Relaxed structures: C2/c Nb2O5(001) on Fmmm Cs2P3(001)

3 cells of Nb2O5(001) on 2 of Cs2P3(001), with [110] along [110]; the film is strained by +3.6% and −2.7% in the plane and −0.1% along its normal. The learned potential PET-MAD placed the film on the substrate, for up to three pairs of terminations. DFT then relaxed up to 6 Å on each side of the interface, with the rest of the substrate held and the rest of the film rigid, and the same atoms of each slab alone.

The interface (24 Cs, 42 Nb, 105 O and 36 P atoms), relaxed in r2SCAN+rVV10:
207
Lattice="6.8602 0 0 0.7854 13.698 0 0 0 57.6" pbc="T T F"
Cs 0.197 3.427 7.296
Cs 0.59 10.276 7.296
P 3.626 3.428 8.68
P 4.019 10.277 8.68
P 4.896 2.092 9.756
P 2.348 4.761 9.758
P 5.289 8.941 9.756
P 2.741 11.61 9.758
Cs 1.565 1.411 10.839
Cs 5.687 5.439 10.838
Cs 1.958 8.26 10.839
Cs 6.08 12.288 10.838
P 4.916 2.095 11.897
P 2.33 4.751 11.9
P 5.309 8.944 11.897
P 2.722 11.6 11.9
P 3.627 3.425 12.99
P 4.019 10.274 12.99
Cs 3.43 0 14.575
Cs 0.196 3.425 14.575
Cs 3.823 6.849 14.575
Cs 0.589 10.274 14.575
P 0 0 16.161
P 0.393 6.849 16.161
P 5.589 1.346 17.246
P 1.664 5.503 17.246
P 5.982 8.195 17.246
P 2.057 12.352 17.246
Cs 2.088 1.972 18.318
Cs 5.165 4.877 18.318
Cs 2.481 8.821 18.318
Cs 5.557 11.726 18.318
P 5.589 1.346 19.39
P 1.664 5.503 19.39
P 5.982 8.195 19.39
P 2.057 12.352 19.39
P 0 0 20.475
P 0.393 6.849 20.475
Cs 3.43 0 22.061
Cs 0.196 3.425 22.061
Cs 3.823 6.849 22.061
Cs 0.589 10.274 22.061
P 3.627 3.425 23.646
P 4.019 10.274 23.646
P 2.28 4.735 24.708
P 5.358 8.938 24.7
P 4.873 2.068 24.792
P 2.772 11.6 24.832
Cs 5.699 5.425 25.711
Cs 1.93 8.25 25.746
Cs 1.543 1.412 26.076
Cs 6.102 12.249 26.117
P 2.393 4.882 26.831
P 5.275 8.804 26.825
P 4.915 2.195 26.926
P 2.73 11.456 26.965
P 3.622 3.551 27.972
P 3.984 10.051 27.995
Cs 6.888 4.309 29.454
Cs 7.095 9.129 29.928
O 5.102 6.671 30.983
O 6.92 1.985 31.064
O 2.757 11.117 31.051
O 4.976 4.029 32.02
O 2.817 8.528 32.048
O 0.855 13.097 32.096
O 2.613 1.586 32.243
O 0.624 6.133 32.228
O 5.392 10.712 32.197
Nb 0.675 1.306 32.523
Nb 5.489 5.954 32.505
Nb 3.417 10.472 32.491
Nb 4.175 2.526 32.832
Nb 6.906 11.65 32.931
Nb 2.113 7.06 32.953
O 3.552 5.895 33.323
O 5.526 1.326 33.355
O 1.438 10.443 33.356
O 0.674 2.947 33.719
O 5.518 7.567 33.702
O 3.453 12.09 33.705
O 3.581 3.292 34.319
O 1.478 7.84 34.416
O 6.295 12.415 34.406
O 0.809 0.326 34.682
O 5.69 4.915 34.686
O 3.612 9.458 34.673
O 1.782 5.109 35.21
O 3.762 0.546 35.281
Nb 0.348 3.865 35.29
Nb 5.153 8.441 35.307
O 6.574 9.691 35.276
Nb 3.129 12.991 35.294
Nb 5.699 0.513 35.416
Nb 3.725 5.052 35.391
Nb 1.656 9.63 35.416
O 5.952 2.349 35.984
O 3.931 6.9 35.971
O 1.892 11.477 35.984
O 1.623 2.698 36.457
O 6.444 7.262 36.46
O 4.413 11.815 36.456
O 4.065 4.197 36.912
O 2.042 8.778 36.932
O 6.874 13.348 36.925
O 6.624 4.532 37.337
O 4.599 9.098 37.337
O 2.574 13.664 37.337
Nb 2.025 1.808 37.973
O 3.944 1.767 37.996
Nb 5.378 3.004 38.017
O 1.919 6.333 37.996
Nb 6.86 6.374 37.973
Nb 3.353 7.57 38.017
Nb 4.835 10.94 37.973
O 6.755 10.899 37.996
Nb 1.328 12.136 38.017
O 6.901 1.938 38.64
O 4.876 6.504 38.64
O 2.851 11.07 38.64
O 2.067 3.487 39.136
O 6.903 8.053 39.136
O 4.878 12.619 39.136
O 4.989 3.905 39.531
O 2.964 8.471 39.531
O 0.939 13.037 39.531
O 2.182 0.889 40.032
O 7.018 5.455 40.032
O 4.992 10.021 40.032
Nb 0.201 1.016 40.699
O 5.142 1.052 40.679
Nb 1.681 4.385 40.653
O 3.117 5.618 40.679
Nb 5.036 5.582 40.699
Nb 6.516 8.951 40.653
Nb 3.011 10.148 40.699
O 1.092 10.184 40.679
Nb 4.491 13.517 40.653
O 0.433 2.861 41.332
O 5.268 7.427 41.332
O 3.243 11.993 41.332
O 2.978 3.189 41.801
O 0.953 7.755 41.801
O 5.788 12.321 41.801
O 0.564 0.15 42.22
O 5.399 4.716 42.22
O 3.374 9.282 42.22
O 3.107 0.48 42.687
O 1.083 5.046 42.687
O 5.918 9.613 42.687
Nb 3.344 2.323 43.323
O 5.263 2.282 43.346
O 3.239 6.848 43.346
Nb 1.319 6.889 43.323
O 1.214 11.414 43.346
Nb 6.154 11.455 43.323
Nb 6.697 3.519 43.367
Nb 4.672 8.085 43.367
Nb 2.647 12.651 43.367
O 1.36 2.453 43.99
O 6.195 7.019 43.99
O 4.17 11.585 43.99
O 3.386 4.002 44.486
O 1.361 8.568 44.486
O 6.197 13.134 44.486
O 6.295 4.437 44.875
O 4.27 9.003 44.875
O 2.245 13.569 44.875
O 3.485 1.412 45.373
O 1.46 5.978 45.373
O 6.295 10.544 45.373
Nb 4.956 0.329 45.974
Nb 2.932 4.895 45.974
Nb 0.907 9.461 45.974
Nb 1.458 1.543 46.07
O 6.424 1.594 46.084
Nb 6.293 6.109 46.07
O 4.399 6.16 46.084
O 2.374 10.726 46.084
Nb 4.268 10.675 46.07
O 1.76 3.369 46.667
O 6.595 7.935 46.667
O 4.57 12.501 46.667
O 4.363 3.758 47.098
O 2.338 8.324 47.098
O 7.173 12.89 47.098
O 1.895 0.724 47.63
O 6.73 5.29 47.63
O 4.705 9.856 47.63
O 4.436 1.034 47.988
O 2.411 5.6 47.988
O 7.247 10.166 47.988
Nb 4.479 2.814 48.585
Nb 2.454 7.38 48.585
Nb 7.289 11.946 48.585
Nb 1.067 4.203 48.931
Nb 5.902 8.769 48.931
Nb 3.877 13.335 48.931
O 6.273 3.134 49.206
O 4.248 7.699 49.206
O 2.223 12.265 49.206
O 2.823 3.3 49.348
O 0.798 7.866 49.348
O 5.633 12.432 49.348
O 3.035 0.636 50.307
O 1.01 5.202 50.307
O 5.846 9.768 50.307

The strained slab of C2/c Nb2O5(001) alone (42 Nb and 105 O atoms), relaxed in r2SCAN+rVV10:
147
Lattice="6.8602 0 0 0.7854 13.698 0 0 0 33.6" pbc="T T F"
O 6.919 2.109 7.172
O 4.894 6.675 7.172
O 2.869 11.241 7.172
O 4.897 4.019 8.169
O 2.872 8.585 8.169
O 0.847 13.151 8.169
O 2.598 1.592 8.372
O 0.573 6.158 8.372
O 5.408 10.724 8.372
Nb 0.639 1.348 8.571
Nb 5.474 5.914 8.571
Nb 3.45 10.48 8.571
Nb 4.136 2.527 8.99
Nb 2.111 7.093 8.99
Nb 6.946 11.659 8.99
O 5.535 1.357 9.482
O 3.51 5.923 9.482
O 1.485 10.489 9.482
O 0.674 2.969 9.864
O 5.509 7.535 9.864
O 3.484 12.101 9.864
O 3.532 3.297 10.479
O 1.507 7.863 10.479
O 6.343 12.429 10.479
O 0.827 0.325 10.837
O 5.662 4.891 10.837
O 3.637 9.457 10.837
O 3.789 0.545 11.417
Nb 0.339 3.862 11.413
O 1.764 5.111 11.417
Nb 5.174 8.428 11.413
O 6.599 9.677 11.417
Nb 3.149 12.994 11.413
Nb 5.734 0.502 11.527
Nb 3.709 5.068 11.527
Nb 1.684 9.634 11.527
O 5.946 2.339 12.132
O 3.921 6.905 12.132
O 1.896 11.471 12.132
O 1.615 2.687 12.604
O 6.45 7.253 12.604
O 4.425 11.819 12.604
O 4.069 4.209 13.05
O 2.044 8.775 13.05
O 6.879 13.341 13.05
O 6.624 4.535 13.48
O 4.599 9.101 13.48
O 2.574 13.667 13.48
Nb 2.025 1.811 14.116
O 3.944 1.771 14.139
O 1.919 6.337 14.139
Nb 6.86 6.377 14.116
Nb 4.835 10.943 14.116
O 6.755 10.903 14.139
Nb 5.378 3.007 14.159
Nb 3.353 7.573 14.159
Nb 1.328 12.139 14.159
O 6.901 1.941 14.782
O 4.876 6.507 14.782
O 2.851 11.073 14.782
O 2.067 3.49 15.278
O 6.903 8.056 15.278
O 4.878 12.622 15.278
O 4.989 3.908 15.674
O 2.964 8.474 15.674
O 0.939 13.04 15.674
O 2.182 0.893 16.175
O 7.017 5.459 16.175
O 4.993 10.025 16.175
Nb 0.201 1.019 16.841
O 5.142 1.055 16.822
Nb 1.681 4.388 16.796
O 3.117 5.621 16.822
Nb 5.036 5.585 16.841
Nb 6.516 8.954 16.796
O 1.092 10.187 16.822
Nb 3.011 10.151 16.841
Nb 4.491 13.52 16.796
O 0.433 2.864 17.475
O 5.268 7.43 17.475
O 3.243 11.996 17.475
O 2.977 3.192 17.944
O 0.953 7.758 17.944
O 5.788 12.324 17.944
O 0.564 0.153 18.363
O 5.399 4.719 18.363
O 3.375 9.285 18.363
O 3.107 0.484 18.83
O 1.083 5.05 18.83
O 5.918 9.616 18.83
Nb 3.344 2.326 19.466
O 5.263 2.286 19.489
Nb 6.697 3.522 19.51
Nb 1.319 6.892 19.466
O 3.239 6.852 19.489
Nb 4.672 8.088 19.51
O 1.214 11.418 19.489
Nb 6.154 11.458 19.466
Nb 2.647 12.654 19.51
O 1.36 2.456 20.133
O 6.195 7.022 20.133
O 4.17 11.588 20.133
O 3.386 4.005 20.628
O 1.361 8.571 20.628
O 6.197 13.137 20.628
O 6.295 4.441 21.018
O 4.27 9.007 21.018
O 2.245 13.573 21.018
O 3.485 1.416 21.516
O 1.46 5.982 21.516
O 6.295 10.548 21.516
Nb 4.956 0.333 22.117
Nb 2.932 4.899 22.117
Nb 0.907 9.465 22.117
Nb 1.458 1.546 22.213
O 6.424 1.597 22.227
Nb 6.293 6.112 22.213
O 4.399 6.163 22.227
O 2.374 10.729 22.227
Nb 4.268 10.678 22.213
O 1.76 3.373 22.81
O 6.595 7.939 22.81
O 4.57 12.505 22.81
O 4.363 3.761 23.241
O 2.338 8.327 23.241
O 7.173 12.893 23.241
O 1.895 0.727 23.773
O 6.73 5.293 23.773
O 4.705 9.859 23.773
O 4.436 1.037 24.131
O 2.411 5.603 24.131
O 7.247 10.169 24.131
Nb 4.479 2.817 24.728
Nb 2.454 7.383 24.728
Nb 7.289 11.949 24.728
Nb 1.067 4.207 25.073
Nb 5.902 8.773 25.073
Nb 3.877 13.339 25.073
O 6.273 3.137 25.349
O 4.248 7.703 25.349
O 2.223 12.269 25.349
O 2.823 3.303 25.49
O 0.798 7.869 25.49
O 5.633 12.435 25.49
O 3.035 0.639 26.45
O 1.01 5.205 26.45
O 5.846 9.771 26.45
